Relaxed point defects in Ag24Cd7O32 (I23)

Each is one defect in a periodic cell, named by the atoms that it adds and removes. Nearby atoms may have rearranged, and its site needn't be the most stable one. Unless it was free, the lattice is the bulk crystal's, which may come from another functional.

One O vacancy (Ag24Cd7O31), relaxed in r2SCAN:
62
Lattice="5.9525 5.9525 -5.9525 5.9525 5.9525 5.9525 5.9525 -5.9525 5.9525" pbc="T T T"
Ag 5.952 4.49 -2.958
Ag 8.963 6.038 -1.509
O 7.372 4.632 -1.377
O 4.575 1.42 -1.32
Ag 7.425 2.947 -0.044
Ag 10.442 2.994 0
Ag 4.443 3.01 0.085
Ag 10.431 8.989 0.086
O 7.194 1.258 1.24
O 7.21 7.193 1.241
O 13.146 7.194 1.258
O 10.585 4.575 1.42
Ag 8.874 -0.03 1.476
Ag 2.715 0.081 1.498
Ag 8.899 5.909 1.472
O 10.335 -1.508 1.625
O 10.149 1.66 1.61
O 7.593 4.241 1.617
O 10.194 7.57 1.64
O 4.161 1.654 1.686
O 13.515 10.149 1.66
Ag 11.986 1.498 2.715
Ag 5.907 1.483 2.933
Ag 11.861 7.425 2.947
Cd 3.043 -2.888 3.01
Ag 5.995 -1.481 2.97
Cd 9.017 3.01 3.043
Ag 11.99 4.443 3.01
Ag 6.038 4.479 3.037
Cd 8.963 -2.909 3.065
Cd 3.092 3.092 3.092
O 13.559 1.686 4.161
O 7.612 7.562 4.196
O 13.522 7.593 4.241
O 7.557 1.601 4.268
O 4.444 -4.327 4.382
O 4.441 -1.484 4.413
O 4.398 4.398 4.398
O 7.578 4.382 4.444
O 10.421 4.413 4.441
O 10.366 -1.512 4.468
O 7.356 -1.334 4.539
Ag 8.923 0.043 4.472
Ag 8.947 5.952 4.49
Ag 14.942 6.038 4.479
O 10.492 1.404 4.619
O 4.649 1.455 4.644
O 13.36 4.644 4.649
Cd 5.929 -0.1 5.886
Cd 11.839 -0.023 5.852
Ag 7.429 2.922 5.923
Ag 13.388 2.933 5.907
Cd 11.805 5.886 5.929
Ag 7.45 -3.238 6.033
Ag 10.424 2.97 5.995
O 10.597 -1.304 7.407
Ag 8.886 -0.046 7.436
O 10.571 4.539 7.356
O 7.638 -1.792 7.607
O 10.22 1.605 7.553
O 13.506 4.268 7.557
Ag 11.875 1.476 8.874
